Relaxed structures from a DFT study of Zr at the coincidence interface of Cu(111) with N-terminated WC-type TaN(0001)

They can include metastable forms and reference structures, such as a clean host or a free molecule. Learned potentials proposed many of the starting structures, and made any amorphous part.

A periodic cell (Cu83N36Ta27Zr), relaxed in r2SCAN with the first 30 atoms held:
147
Lattice="7.5849 4.3791 0 -7.5849 4.3791 0 0 0 23.9352" pbc="T T T"
Ta 0.839 1.458 19.832
Ta -1.682 2.921 19.832
Ta 3.375 2.921 19.832
Ta -4.218 4.385 19.832
Ta 0.839 4.386 19.832
Ta 5.896 4.386 19.832
Ta -1.69 5.837 19.832
Ta 3.367 5.837 19.832
Ta 0.846 7.3 19.832
N -3.373 2.922 20.979
N 1.684 2.921 20.979
N -0.844 7.301 20.979
N -0.844 1.462 21.097
N -5.901 4.381 21.088
N -0.844 4.381 21.088
N 4.212 4.381 21.088
N -3.372 5.841 21.097
N 1.684 5.841 21.097
Cu 0.449 0.778 22.65
Cu -0.899 2.923 22.65
Cu 4.158 2.923 22.65
Cu -4.611 5.063 22.65
Cu 0.446 5.063 22.65
Cu 5.502 5.063 22.65
Cu -2.079 5.157 22.65
Cu 2.977 5.157 22.65
Cu 1.63 7.302 22.65
Cu -3.373 2.922 22.855
Cu 1.684 2.921 22.855
Cu -0.844 7.301 22.855
Cu -2.141 2.247 0.84
Cu 2.915 2.248 0.839
Cu 0.355 2.275 0.825
Cu -5.941 4.458 0.762
Cu -3.401 4.474 0.816
Cu -0.886 4.458 0.763
Cu 1.659 4.475 0.818
Cu 4.171 4.458 0.762
Cu 6.715 4.473 0.819
Cu 0.385 6.625 0.842
Cu -2.173 6.654 0.826
Cu 2.883 6.654 0.828
Cu -0.922 1.613 2.882
Cu 1.599 1.611 2.86
Cu -4.723 3.811 2.856
Cu -2.187 3.807 2.855
Cu 0.335 3.812 2.852
Cu 2.876 3.808 2.86
Cu 5.392 3.811 2.856
Cu -3.452 5.994 2.881
Cu -0.931 5.989 2.865
Cu 1.605 5.994 2.887
Cu 4.129 5.99 2.864
Cu 0.349 8.184 2.86
Cu 0.307 0.96 4.915
Cu -3.498 3.15 4.913
Cu 4.098 3.15 4.918
Cu -0.97 3.154 4.906
Cu 1.566 3.152 4.907
Cu -4.758 5.341 4.91
Cu -2.231 5.339 4.918
Cu 0.297 5.341 4.916
Cu 2.832 5.337 4.922
Cu 5.358 5.34 4.916
Cu -0.956 7.53 4.91
Cu 1.567 7.527 4.929
Cu 0.25 2.498 6.944
Cu -2.28 2.498 6.965
Cu 2.793 2.49 6.964
Cu -6.048 4.684 6.962
Cu -3.541 4.689 6.964
Cu -1.012 4.688 6.956
Cu 1.523 4.686 6.963
Cu 4.064 4.676 6.961
Cu 6.597 4.692 6.957
Cu -2.251 6.87 6.965
Cu 0.27 6.87 6.987
Cu 2.79 6.859 6.991
Cu 1.465 1.842 9.001
Cu -1.085 1.875 9.014
Cu -4.826 4.025 9.036
Cu 0.192 4.039 8.984
Cu 2.753 4.02 8.992
Cu 5.335 4.035 8.992
Cu -2.327 4.057 9.008
Cu -3.556 6.243 9.038
Cu -1.008 6.204 9.048
Cu 4.024 6.165 9.049
Cu 0.252 8.427 9.013
Cu 1.481 6.196 9.077
Cu 1.39 3.475 10.941
Cu 0.038 1.207 10.994
Cu -3.552 3.285 10.98
Cu 4.058 3.535 10.982
Cu -1.038 7.709 11.001
Cu -1.094 3.418 11.064
Cu -2.28 5.591 11.069
Cu 2.717 5.583 11.11
Cu 1.422 7.696 11.062
Cu 0.205 5.548 11.306
Cu 5.273 5.56 11.271
Zr -4.928 5.663 11.502
N -0.812 1.421 12.776
N 1.751 2.832 12.768
N -3.349 2.896 12.836
N -5.85 4.312 12.799
N -0.818 4.347 12.781
N 4.239 4.344 12.777
N -3.319 5.771 12.808
N 1.712 5.806 12.787
N -0.811 7.257 12.834
Ta 0.86 1.419 14.038
Ta -1.649 2.888 14.002
Ta 3.411 2.891 14.044
Ta 0.875 4.335 14.017
Ta 5.928 4.34 14.001
Ta -1.647 5.8 14.048
Ta 3.39 5.8 14.008
Ta 0.868 7.255 14.045
Ta -4.175 4.323 14.088
N -0.824 1.434 15.504
N -3.347 2.886 15.518
N 1.708 2.889 15.508
N -5.882 4.352 15.527
N -0.817 4.35 15.507
N 4.234 4.355 15.506
N -3.349 5.813 15.529
N 1.704 5.807 15.508
N -0.823 7.274 15.516
Ta 0.856 1.441 16.929
Ta -1.67 2.9 16.925
Ta 3.386 2.902 16.931
Ta -4.198 4.359 16.942
Ta 0.858 4.358 16.924
Ta 5.914 4.361 16.923
Ta -1.669 5.82 16.932
Ta 3.385 5.818 16.926
Ta 0.856 7.279 16.932
N -0.836 1.449 18.345
N -3.361 2.905 18.342
N 1.694 2.909 18.34
N -5.893 4.369 18.35
N -0.834 4.367 18.345
N 4.223 4.37 18.344
N 1.694 5.827 18.346
N -0.835 7.289 18.34
N -3.363 5.83 18.351

A periodic cell (Cu83N36Ta27Zr), relaxed in r2SCAN with the first 30 atoms held:
147
Lattice="7.5849 4.3791 0 -7.5849 4.3791 0 0 0 23.9352" pbc="T T T"
Ta 0.839 1.458 19.832
Ta -1.682 2.921 19.832
Ta 3.375 2.921 19.832
Ta -4.218 4.385 19.832
Ta 0.839 4.386 19.832
Ta 5.896 4.386 19.832
Ta -1.69 5.837 19.832
Ta 3.367 5.837 19.832
Ta 0.846 7.3 19.832
N -3.373 2.922 20.979
N 1.684 2.921 20.979
N -0.844 7.301 20.979
N -0.844 1.462 21.097
N -5.901 4.381 21.088
N -0.844 4.381 21.088
N 4.212 4.381 21.088
N -3.372 5.841 21.097
N 1.684 5.841 21.097
Cu 0.449 0.778 22.65
Cu -0.899 2.923 22.65
Cu 4.158 2.923 22.65
Cu -4.611 5.063 22.65
Cu 0.446 5.063 22.65
Cu 5.502 5.063 22.65
Cu -2.079 5.157 22.65
Cu 2.977 5.157 22.65
Cu 1.63 7.302 22.65
Cu -3.373 2.922 22.855
Cu 1.684 2.921 22.855
Cu -0.844 7.301 22.855
Cu -2.099 2.17 0.829
Cu 0.402 2.197 0.827
Cu 2.958 2.17 0.825
Cu -5.898 4.379 0.764
Cu -3.353 4.397 0.83
Cu -0.843 4.382 0.765
Cu 1.702 4.397 0.825
Cu 4.217 4.382 0.764
Cu 6.76 4.399 0.829
Cu 0.43 6.549 0.829
Cu -2.128 6.576 0.831
Cu 2.929 6.576 0.831
Cu -0.831 1.468 2.878
Cu 1.691 1.455 2.856
Cu -4.63 3.656 2.866
Cu -2.095 3.655 2.864
Cu 0.424 3.66 2.857
Cu 2.965 3.655 2.854
Cu 5.486 3.66 2.865
Cu -3.368 5.846 2.879
Cu -0.841 5.839 2.866
Cu 1.693 5.839 2.879
Cu 4.22 5.838 2.865
Cu 0.435 8.03 2.864
Cu 0.439 0.732 4.914
Cu -3.357 2.924 4.935
Cu -0.83 2.93 4.918
Cu 1.7 2.925 4.901
Cu 4.23 2.931 4.913
Cu -4.624 5.111 4.918
Cu -2.111 5.123 4.917
Cu 0.429 5.114 4.915
Cu 2.967 5.114 4.917
Cu 5.509 5.127 4.912
Cu -0.829 7.304 4.936
Cu 1.701 7.286 4.915
Cu -5.88 4.34 6.927
Cu -0.862 4.409 6.93
Cu 4.276 4.412 6.924
Cu -2.068 2.209 7
Cu 0.439 2.192 6.954
Cu 2.976 2.197 6.952
Cu -3.371 4.396 7.002
Cu 1.7 4.392 6.952
Cu 6.776 4.4 6.994
Cu -2.106 6.581 6.998
Cu 0.445 6.557 6.995
Cu 2.969 6.555 7.003
Cu 1.72 1.375 8.919
Cu 0.364 3.695 8.926
Cu 3.055 3.717 8.911
Cu -4.636 3.62 9.046
Cu -2.104 3.701 9.042
Cu 5.517 3.68 9.032
Cu -0.84 5.846 9.035
Cu 4.289 5.847 9.043
Cu 0.458 8.014 9.03
Cu -0.773 1.496 9.125
Cu 1.714 5.798 9.128
Cu -3.39 5.874 9.133
Cu -3.34 2.928 10.98
Zr 1.734 2.929 11.003
Cu -0.813 7.307 10.972
Cu 0.459 0.663 11.156
Cu -0.924 2.958 11.188
Cu 4.321 2.974 11.168
Cu -4.568 4.997 11.195
Cu 5.577 5.111 11.168
Cu -2.095 5.175 11.173
Cu 0.389 5.152 11.166
Cu 3.067 5.21 11.189
Cu 1.67 7.259 11.172
N -0.849 1.475 12.759
N -5.889 4.393 12.75
N -0.848 4.368 12.752
N 4.191 4.388 12.751
N -3.388 5.836 12.756
N 1.691 5.833 12.756
N -0.85 7.3 12.85
N -3.377 2.923 12.856
N 1.678 2.922 12.942
Ta -1.685 2.921 14.016
Ta -4.219 4.385 14.019
Ta 5.894 4.38 14.011
Ta -1.689 5.841 14.012
Ta 3.364 5.838 14.018
Ta 0.839 7.302 14.011
Ta 0.828 1.443 14.05
Ta 3.387 2.922 14.052
Ta 0.828 4.4 14.051
N -0.846 1.459 15.508
N -3.375 2.922 15.509
N 1.682 2.922 15.535
N -5.905 4.38 15.507
N -0.846 4.384 15.507
N 4.213 4.381 15.507
N -3.372 5.842 15.508
N 1.679 5.843 15.508
N -0.846 7.301 15.51
Ta 0.84 1.462 16.934
Ta -1.689 2.922 16.926
Ta 3.369 2.922 16.934
Ta -4.216 4.381 16.926
Ta 0.84 4.382 16.934
Ta 5.897 4.381 16.925
Ta -1.688 5.842 16.925
Ta 3.369 5.842 16.926
Ta 0.839 7.301 16.924
N -0.847 1.462 18.346
N -3.373 2.921 18.338
N 1.683 2.922 18.344
N -5.901 4.38 18.345
N -0.847 4.381 18.345
N 4.212 4.383 18.345
N -3.373 5.84 18.347
N 1.684 5.842 18.346
N -0.845 7.301 18.338

A periodic cell (Cu83N36Ta27Zr), relaxed in r2SCAN with the first 30 atoms held:
147
Lattice="7.5849 4.3791 0 -7.5849 4.3791 0 0 0 23.9352" pbc="T T T"
Ta 0.839 1.458 19.832
Ta -1.682 2.921 19.832
Ta 3.375 2.921 19.832
Ta -4.218 4.385 19.832
Ta 0.839 4.386 19.832
Ta 5.896 4.386 19.832
Ta -1.69 5.837 19.832
Ta 3.367 5.837 19.832
Ta 0.846 7.3 19.832
N -3.373 2.922 20.979
N 1.684 2.921 20.979
N -0.844 7.301 20.979
N -0.844 1.462 21.097
N -5.901 4.381 21.088
N -0.844 4.381 21.088
N 4.212 4.381 21.088
N -3.372 5.841 21.097
N 1.684 5.841 21.097
Cu 0.449 0.778 22.65
Cu -0.899 2.923 22.65
Cu 4.158 2.923 22.65
Cu -4.611 5.063 22.65
Cu 0.446 5.063 22.65
Cu 5.502 5.063 22.65
Cu -2.079 5.157 22.65
Cu 2.977 5.157 22.65
Cu 1.63 7.302 22.65
Cu -3.373 2.922 22.855
Cu 1.684 2.921 22.855
Cu -0.844 7.301 22.855
Cu -2.104 2.171 0.827
Cu 0.399 2.198 0.827
Cu 2.955 2.17 0.83
Cu -5.904 4.383 0.761
Cu -3.358 4.398 0.829
Cu -0.845 4.378 0.761
Cu 1.7 4.398 0.83
Cu 4.214 4.383 0.761
Cu 6.755 4.396 0.827
Cu 0.425 6.548 0.83
Cu -2.131 6.576 0.83
Cu 2.925 6.577 0.831
Cu -0.845 1.464 2.869
Cu 1.683 1.46 2.862
Cu -4.652 3.667 2.854
Cu -2.106 3.654 2.86
Cu 0.421 3.658 2.861
Cu 2.969 3.661 2.853
Cu 5.476 3.655 2.862
Cu -3.373 5.843 2.892
Cu -0.848 5.821 2.854
Cu 1.683 5.843 2.892
Cu 4.207 5.84 2.861
Cu 0.425 8.029 2.86
Cu 0.423 0.735 4.9
Cu -3.403 2.946 4.891
Cu -0.841 2.928 4.9
Cu 1.722 2.945 4.891
Cu 4.227 2.931 4.936
Cu -4.644 5.123 4.936
Cu -2.108 5.104 4.936
Cu 0.423 5.103 4.934
Cu 2.961 5.122 4.934
Cu 5.478 5.115 4.901
Cu -0.841 7.265 4.892
Cu 1.676 7.311 4.934
Cu -2.157 2.229 6.9
Cu 0.479 2.226 6.901
Cu 6.742 4.325 6.9
Cu 2.98 2.214 6.998
Cu -5.922 4.401 6.992
Cu -3.398 4.401 6.997
Cu -0.841 4.358 6.992
Cu 1.714 4.402 6.992
Cu 4.24 4.4 6.992
Cu -2.104 6.543 6.999
Cu 0.424 6.546 6.992
Cu 2.925 6.591 6.992
Cu 0.451 3.735 9.046
Cu 4.134 5.83 9.046
Cu 0.479 7.974 9.046
Cu 1.785 1.448 9.06
Zr -0.842 1.467 9.056
Cu -4.647 3.65 9.067
Cu 5.414 3.582 9.061
Cu 2.953 3.672 9.067
Cu -2.136 3.752 9.059
Cu -3.369 5.846 9.126
Cu -0.828 5.838 9.067
Cu 1.688 5.847 9.122
Cu -3.334 2.896 10.987
Cu 1.643 2.91 10.987
Cu -0.834 7.352 10.987
Cu 4.125 2.912 11.201
Cu -4.578 5.045 11.201
Cu 0.45 5.093 11.197
Cu 2.958 5.148 11.197
Cu -2.071 5.199 11.201
Cu 1.655 7.293 11.198
Cu 0.478 0.763 11.263
Cu -0.893 2.961 11.263
Cu 5.475 5.054 11.264
N -0.844 1.464 12.773
N -5.889 4.381 12.774
N -0.847 4.394 12.774
N 4.206 4.375 12.774
N -3.372 5.843 12.775
N 1.685 5.843 12.765
N -3.373 2.928 12.871
N 1.689 2.921 12.871
N -0.848 7.299 12.871
Ta 0.844 1.459 14.031
Ta -1.684 2.926 14.03
Ta 3.373 2.92 14.027
Ta -4.213 4.387 14.027
Ta 0.84 4.384 14.02
Ta 5.895 4.383 14.031
Ta -1.69 5.84 14.027
Ta 3.371 5.838 14.02
Ta 0.845 7.304 14.02
N -0.844 1.463 15.514
N -3.372 2.922 15.516
N 1.685 2.923 15.517
N -5.899 4.38 15.511
N -0.843 4.383 15.512
N 4.211 4.382 15.511
N -3.372 5.842 15.514
N 1.685 5.842 15.507
N -0.843 7.301 15.516
Ta 0.842 1.463 16.93
Ta -1.687 2.922 16.93
Ta 3.37 2.922 16.93
Ta -4.215 4.382 16.929
Ta 0.842 4.382 16.927
Ta 5.899 4.382 16.93
Ta -1.686 5.842 16.93
Ta 3.37 5.842 16.927
Ta 0.842 7.301 16.927
N -0.844 1.462 18.347
N -3.372 2.921 18.34
N 1.684 2.922 18.34
N -5.901 4.381 18.345
N -0.844 4.381 18.346
N 4.213 4.382 18.346
N -3.372 5.841 18.347
N 1.684 5.841 18.346
N -0.844 7.301 18.34

A slab (Cu84N36Ta27Zr), relaxed in r2SCAN with the first 30 atoms held:
148
Lattice="7.5849 4.3791 0 -7.5849 4.3791 0 0 0 35.15" pbc="T T F"
Ta 0.838 1.462 13.418
Ta -1.683 2.925 13.418
Ta 3.374 2.925 13.418
Ta -4.218 4.389 13.418
Ta 0.839 4.39 13.418
Ta 5.895 4.39 13.418
Ta -1.69 5.841 13.418
Ta 3.366 5.841 13.418
Ta 0.846 7.304 13.418
N -3.373 2.926 14.565
N 1.684 2.925 14.565
N -0.845 7.305 14.565
N -0.845 1.466 14.683
N -5.901 4.385 14.675
N -0.845 4.385 14.675
N 4.212 4.385 14.675
N -3.373 5.845 14.683
N 1.684 5.845 14.683
Cu 0.448 0.782 16.236
Cu -0.899 2.927 16.236
Cu 4.157 2.927 16.236
Cu -4.612 5.067 16.236
Cu 0.445 5.067 16.236
Cu 5.502 5.067 16.236
Cu -2.08 5.161 16.236
Cu 2.977 5.161 16.236
Cu 1.629 7.306 16.236
Cu -3.373 2.926 16.441
Cu 1.684 2.925 16.441
Cu -0.845 7.305 16.441
Zr 2.526 1.467 5.213
N 1.716 2.87 6.358
N -5.869 4.443 6.357
N -3.439 5.846 6.357
N -0.821 1.467 6.469
N -3.385 2.947 6.47
N -0.859 4.362 6.461
N 4.199 4.365 6.469
N 1.711 5.846 6.461
N -0.86 7.331 6.46
Ta -1.683 2.934 7.481
Ta 5.902 4.378 7.481
Ta 3.36 5.845 7.481
Ta 0.807 1.466 7.644
Ta 3.386 2.955 7.644
Ta -4.199 4.357 7.643
Ta 0.827 4.409 7.565
Ta -1.66 5.845 7.564
Ta 0.827 7.281 7.564
N -0.838 1.466 9.109
N -3.376 2.931 9.109
N 1.682 2.928 9.085
N -5.902 4.383 9.084
N -0.838 4.397 9.111
N 4.208 4.379 9.109
N -3.371 5.845 9.084
N 1.67 5.845 9.11
N -0.838 7.293 9.111
Ta 0.839 1.466 10.516
Ta -1.687 2.926 10.501
Ta 3.37 2.927 10.516
Ta -4.215 4.383 10.516
Ta 0.84 4.387 10.505
Ta 5.898 4.384 10.501
Ta -1.686 5.845 10.505
Ta 3.368 5.845 10.501
Ta 0.84 7.303 10.505
N -0.848 1.466 11.929
N -3.371 2.923 11.923
N 1.684 2.925 11.929
N -5.901 4.385 11.934
N -0.846 4.383 11.927
N 4.213 4.388 11.928
N -3.373 5.845 11.935
N 1.686 5.845 11.928
N -0.846 7.307 11.921
Cu -5.898 4.387 18.298
Cu -0.842 4.387 18.298
Cu 4.215 4.387 18.298
Cu -2.099 2.177 18.365
Cu 0.402 2.203 18.366
Cu 2.957 2.178 18.365
Cu -3.354 4.404 18.364
Cu 1.702 4.403 18.364
Cu 6.759 4.404 18.365
Cu -2.127 6.582 18.366
Cu 0.429 6.557 18.365
Cu 2.93 6.582 18.366
Cu -0.839 1.471 20.435
Cu 1.687 1.463 20.411
Cu -4.634 3.665 20.411
Cu -2.095 3.661 20.41
Cu 0.422 3.665 20.411
Cu 2.962 3.661 20.41
Cu 5.479 3.665 20.411
Cu -3.367 5.85 20.435
Cu -0.841 5.842 20.411
Cu 1.69 5.85 20.435
Cu 4.216 5.842 20.411
Cu 0.433 8.04 20.41
Cu 0.432 0.743 22.486
Cu -3.361 2.933 22.473
Cu -0.833 2.935 22.486
Cu 1.695 2.933 22.473
Cu 4.223 2.935 22.486
Cu -4.628 5.122 22.486
Cu -2.097 5.122 22.486
Cu 0.429 5.122 22.486
Cu 2.96 5.122 22.486
Cu 5.486 5.122 22.486
Cu -0.833 7.312 22.473
Cu 1.695 7.314 22.486
Cu -2.095 2.205 24.548
Cu 0.435 2.206 24.548
Cu 2.961 2.205 24.548
Cu -3.359 4.394 24.548
Cu 1.698 4.394 24.548
Cu 6.755 4.394 24.548
Cu -2.093 6.585 24.548
Cu 0.433 6.585 24.548
Cu 2.963 6.585 24.548
Cu -5.887 4.395 24.55
Cu -0.831 4.395 24.55
Cu 4.226 4.395 24.55
Cu -0.826 1.478 26.607
Cu 1.702 1.478 26.609
Cu -4.618 3.668 26.609
Cu -2.09 3.668 26.609
Cu 0.438 3.668 26.609
Cu 2.966 3.668 26.609
Cu 5.495 3.668 26.609
Cu -3.354 5.857 26.607
Cu -0.826 5.857 26.609
Cu 1.702 5.857 26.607
Cu 4.231 5.857 26.608
Cu 0.438 8.047 26.609
Cu 0.438 0.749 28.65
Cu -3.354 2.938 28.65
Cu -0.826 2.938 28.65
Cu 1.703 2.938 28.65
Cu 4.231 2.938 28.65
Cu -4.618 5.128 28.65
Cu -2.09 5.128 28.65
Cu 0.438 5.128 28.65
Cu 2.967 5.128 28.65
Cu 5.495 5.128 28.65
Cu -0.825 7.317 28.65
Cu 1.703 7.318 28.65

A slab (Cu83N36Ta27Zr), relaxed in r2SCAN with the first 30 atoms held:
147
Lattice="7.5849 4.3791 0 -7.5849 4.3791 0 0 0 35.15" pbc="T T F"
Ta 0.838 1.462 13.418
Ta -1.683 2.925 13.418
Ta 3.374 2.925 13.418
Ta -4.218 4.389 13.418
Ta 0.839 4.39 13.418
Ta 5.895 4.39 13.418
Ta -1.69 5.841 13.418
Ta 3.366 5.841 13.418
Ta 0.846 7.304 13.418
N -3.373 2.926 14.565
N 1.684 2.925 14.565
N -0.845 7.305 14.565
N -0.845 1.466 14.683
N -5.901 4.385 14.675
N -0.845 4.385 14.675
N 4.212 4.385 14.675
N -3.373 5.845 14.683
N 1.684 5.845 14.683
Cu 0.448 0.782 16.236
Cu -0.899 2.927 16.236
Cu 4.157 2.927 16.236
Cu -4.612 5.067 16.236
Cu 0.445 5.067 16.236
Cu 5.502 5.067 16.236
Cu -2.08 5.161 16.236
Cu 2.977 5.161 16.236
Cu 1.629 7.306 16.236
Cu -3.373 2.926 16.441
Cu 1.684 2.925 16.441
Cu -0.845 7.305 16.441
N -0.844 1.464 6.499
N -3.372 2.924 6.5
N 1.685 2.924 6.5
N -5.9 4.383 6.499
N -0.844 4.383 6.499
N 4.213 4.383 6.499
N -3.372 5.843 6.499
N 1.684 5.843 6.499
N -0.844 7.303 6.5
Ta 0.84 1.467 7.542
Ta -1.688 2.926 7.543
Ta 3.368 2.927 7.543
Ta -4.216 4.386 7.542
Ta 0.84 4.386 7.542
Ta 5.896 4.386 7.542
Ta -1.688 5.846 7.542
Ta 3.368 5.846 7.542
Ta 0.84 7.306 7.542
N -0.845 1.466 9.106
N -3.373 2.926 9.106
N 1.683 2.926 9.107
N -5.902 4.386 9.106
N -0.845 4.386 9.106
N 4.211 4.386 9.106
N -3.373 5.845 9.106
N 1.683 5.845 9.106
N -0.845 7.305 9.106
Ta 0.841 1.466 10.511
Ta -1.688 2.925 10.511
Ta 3.369 2.925 10.511
Ta -4.216 4.385 10.511
Ta 0.841 4.385 10.511
Ta 5.897 4.385 10.511
Ta -1.687 5.845 10.511
Ta 3.369 5.845 10.511
Ta 0.84 7.305 10.511
N -0.845 1.466 11.932
N -3.373 2.925 11.926
N 1.684 2.926 11.926
N -5.901 4.385 11.931
N -0.844 4.385 11.931
N 4.212 4.385 11.931
N -3.373 5.845 11.932
N 1.684 5.845 11.932
N -0.845 7.305 11.926
Cu -5.902 4.385 18.297
Cu -0.845 4.384 18.298
Cu 4.21 4.386 18.298
Cu -2.102 2.175 18.366
Cu 0.399 2.199 18.366
Cu 2.953 2.175 18.365
Cu -3.36 4.401 18.365
Cu 1.699 4.402 18.365
Cu 6.753 4.399 18.366
Cu -2.132 6.578 18.366
Cu 0.423 6.554 18.366
Cu 2.926 6.58 18.366
Cu -0.844 1.464 20.434
Cu 1.681 1.457 20.413
Cu -4.643 3.663 20.413
Cu -2.103 3.657 20.411
Cu 0.416 3.66 20.41
Cu 2.954 3.656 20.411
Cu 5.469 3.659 20.411
Cu -3.376 5.844 20.437
Cu -0.851 5.836 20.411
Cu 1.681 5.848 20.434
Cu 4.208 5.839 20.411
Cu 0.426 8.036 20.411
Cu 0.423 0.736 22.488
Cu -3.373 2.928 22.475
Cu -0.844 2.929 22.48
Cu 1.686 2.925 22.475
Cu 4.211 2.927 22.489
Cu -4.638 5.115 22.495
Cu -2.11 5.115 22.489
Cu 0.418 5.115 22.483
Cu 2.949 5.115 22.48
Cu 5.475 5.115 22.483
Cu -0.844 7.305 22.469
Cu 1.686 7.309 22.488
Cu -2.112 2.199 24.543
Cu -0.85 4.387 24.545
Cu 1.684 4.381 24.543
Cu 4.21 4.381 24.545
Cu 6.743 4.385 24.542
Cu 0.42 6.578 24.542
Cu 0.421 2.196 24.552
Cu 2.946 2.194 24.558
Cu -5.901 4.386 24.558
Cu -3.376 4.386 24.558
Cu -2.11 6.575 24.551
Cu 2.949 6.577 24.552
Cu -0.855 1.476 26.599
Cu 1.692 1.46 26.648
Cu 2.947 3.648 26.606
Cu -4.638 3.667 26.648
Cu -2.116 3.659 26.606
Cu 0.406 3.659 26.599
Cu 5.489 3.66 26.601
Cu -3.382 5.84 26.648
Cu 1.687 5.832 26.599
Cu 4.207 5.832 26.599
Cu -0.834 5.855 26.601
Cu 0.425 8.039 26.607
Cu 0.342 0.727 28.659
Cu -3.332 2.864 28.657
Cu -0.842 2.922 28.674
Cu 1.651 2.993 28.658
Cu 4.241 2.993 28.659
Cu -2.037 5.108 28.659
Cu 0.417 5.114 28.666
Cu 2.946 5.12 28.674
Cu 5.473 5.114 28.666
Cu 1.637 7.243 28.659
Cu -0.852 7.301 28.677
Zr -4.641 5.114 29.09

A slab (Cu83N36Ta27Zr), relaxed in r2SCAN with the first 30 atoms held:
147
Lattice="7.5849 4.3791 0 -7.5849 4.3791 0 0 0 35.15" pbc="T T F"
Ta 0.838 1.462 13.418
Ta -1.683 2.925 13.418
Ta 3.374 2.925 13.418
Ta -4.218 4.389 13.418
Ta 0.839 4.39 13.418
Ta 5.895 4.39 13.418
Ta -1.69 5.841 13.418
Ta 3.366 5.841 13.418
Ta 0.846 7.304 13.418
N -3.373 2.926 14.565
N 1.684 2.925 14.565
N -0.845 7.305 14.565
N -0.845 1.466 14.683
N -5.901 4.385 14.675
N -0.845 4.385 14.675
N 4.212 4.385 14.675
N -3.373 5.845 14.683
N 1.684 5.845 14.683
Cu 0.448 0.782 16.236
Cu -0.899 2.927 16.236
Cu 4.157 2.927 16.236
Cu -4.612 5.067 16.236
Cu 0.445 5.067 16.236
Cu 5.502 5.067 16.236
Cu -2.08 5.161 16.236
Cu 2.977 5.161 16.236
Cu 1.629 7.306 16.236
Cu -3.373 2.926 16.441
Cu 1.684 2.925 16.441
Cu -0.845 7.305 16.441
Zr 2.525 1.467 5.213
N 1.716 2.87 6.358
N -5.869 4.443 6.357
N -3.439 5.846 6.357
N -0.822 1.467 6.469
N -3.385 2.947 6.47
N -0.859 4.362 6.461
N 4.199 4.366 6.469
N 1.711 5.846 6.46
N -0.86 7.331 6.46
Ta -1.683 2.934 7.481
Ta 5.902 4.378 7.481
Ta 3.359 5.845 7.481
Ta 0.807 1.466 7.644
Ta 3.386 2.955 7.644
Ta -4.2 4.357 7.644
Ta 0.827 4.409 7.565
Ta -1.66 5.845 7.564
Ta 0.827 7.281 7.564
N -0.838 1.466 9.109
N -3.376 2.931 9.109
N 1.682 2.928 9.085
N -5.903 4.383 9.084
N -0.838 4.397 9.111
N 4.208 4.379 9.109
N -3.371 5.845 9.084
N 1.67 5.845 9.11
N -0.838 7.293 9.111
Ta 0.839 1.466 10.516
Ta -1.687 2.927 10.501
Ta 3.37 2.927 10.516
Ta -4.215 4.383 10.516
Ta 0.84 4.387 10.505
Ta 5.898 4.384 10.501
Ta -1.686 5.845 10.505
Ta 3.368 5.845 10.501
Ta 0.84 7.303 10.505
N -0.849 1.466 11.929
N -3.371 2.923 11.923
N 1.684 2.925 11.929
N -5.901 4.385 11.934
N -0.846 4.383 11.927
N 4.213 4.388 11.928
N -3.373 5.845 11.935
N 1.686 5.845 11.928
N -0.846 7.307 11.921
Cu -5.898 4.38 18.299
Cu -0.842 4.38 18.298
Cu 4.215 4.381 18.297
Cu -2.099 2.171 18.364
Cu 0.402 2.196 18.366
Cu 2.957 2.171 18.365
Cu -3.355 4.397 18.366
Cu 1.702 4.397 18.365
Cu 6.758 4.396 18.366
Cu 0.428 6.55 18.364
Cu -2.127 6.575 18.366
Cu 2.93 6.576 18.366
Cu 1.689 1.45 20.414
Cu -0.837 1.457 20.434
Cu -2.094 3.648 20.412
Cu 2.962 3.649 20.412
Cu -4.634 3.654 20.414
Cu 0.424 3.652 20.411
Cu 5.478 3.653 20.411
Cu -3.367 5.837 20.438
Cu -0.841 5.828 20.41
Cu 1.69 5.839 20.434
Cu 4.217 5.831 20.411
Cu 0.434 8.027 20.411
Cu 0.434 0.723 22.488
Cu -3.36 2.916 22.476
Cu -0.83 2.916 22.483
Cu 1.698 2.915 22.476
Cu 4.222 2.917 22.488
Cu -4.627 5.104 22.494
Cu -2.097 5.102 22.488
Cu 0.429 5.104 22.484
Cu 2.961 5.107 22.483
Cu 5.486 5.103 22.484
Cu -0.835 7.292 22.47
Cu 1.695 7.298 22.488
Cu -2.09 2.185 24.544
Cu 0.444 2.18 24.548
Cu -0.827 4.369 24.546
Cu 1.703 4.374 24.544
Cu 4.225 4.376 24.546
Cu 6.756 4.368 24.543
Cu -2.098 6.56 24.548
Cu 0.432 6.564 24.543
Cu 2.965 6.572 24.548
Cu 2.964 2.182 24.558
Cu -5.882 4.375 24.561
Cu -3.358 4.373 24.559
Cu 1.723 1.44 26.645
Cu -0.823 1.453 26.594
Cu -2.099 3.646 26.606
Cu 0.439 3.638 26.596
Cu 2.966 3.632 26.606
Cu 5.495 3.639 26.595
Cu -4.617 3.666 26.646
Cu -3.373 5.82 26.642
Cu -0.828 5.832 26.595
Cu 1.705 5.834 26.594
Cu 4.228 5.833 26.596
Cu 0.447 8.026 26.605
Cu 0.414 0.719 28.616
Cu -3.34 2.889 28.619
Cu -0.823 2.908 28.645
Cu 1.692 2.932 28.618
Cu 4.241 2.932 28.616
Cu -2.066 5.097 28.615
Cu 2.967 5.102 28.645
Cu -0.829 7.287 28.642
Cu 1.689 7.269 28.616
Cu 0.438 5.099 28.651
Cu 5.495 5.099 28.65
